Relaxed structures: Ca(OH)2 on PtS2

In the stack, the two sheets are strained by up to about 3% to share a cell.

The stack (Ca7H14O14Pt7S14), relaxed in r2SCAN+rVV10:
56
Lattice="9.4037 0 0 4.7018 8.1438 0 0 0 22.9989" pbc="T T F"
S 4.032 0.775 7.017
S 10.076 1.942 7.014
S 6.718 3.103 7.017
S 3.356 4.265 7.016
S 9.404 5.429 7.016
S 6.046 6.591 7.012
S 12.087 7.757 7.014
Pt 9.402 0 8.241
Pt 6.044 1.164 8.248
Pt 2.689 2.328 8.247
Pt 8.733 3.49 8.247
Pt 5.375 4.651 8.245
Pt 11.417 5.817 8.247
Pt 8.061 6.981 8.245
S 2.013 0.39 9.466
S 8.06 1.55 9.476
S 4.703 2.716 9.486
S 10.748 3.878 9.483
S 7.391 5.042 9.477
S 4.03 6.203 9.466
S 10.074 7.369 9.482
H 5.684 0.944 11.779
H 9.035 2.107 11.786
H 2.996 3.271 11.78
H 6.36 4.44 11.785
H 9.716 5.601 11.779
H 13.077 6.756 11.795
H 7.024 7.933 11.794
O 5.685 0.948 12.742
O 9.05 2.113 12.749
O 2.998 3.272 12.743
O 6.348 4.431 12.748
O 9.711 5.598 12.742
O 13.067 6.772 12.757
O 7.03 7.916 12.756
Ca 0.311 0.17 13.897
Ca 3.669 1.332 13.895
Ca 7.027 2.497 13.895
Ca 10.387 3.661 13.894
Ca 4.339 4.824 13.896
Ca 7.698 5.985 13.896
Ca 11.056 7.152 13.896
O 7.699 0.558 15.045
O 1.654 1.722 15.045
O 5.011 2.884 15.045
O 8.371 4.049 15.045
O 11.729 5.211 15.045
O 5.683 6.374 15.046
O 9.043 7.539 15.045
H 7.698 0.558 16.008
H 1.654 1.721 16.007
H 5.011 2.884 16.007
H 8.37 4.048 16.007
H 11.729 5.211 16.007
H 5.683 6.374 16.008
H 9.042 7.538 16.007
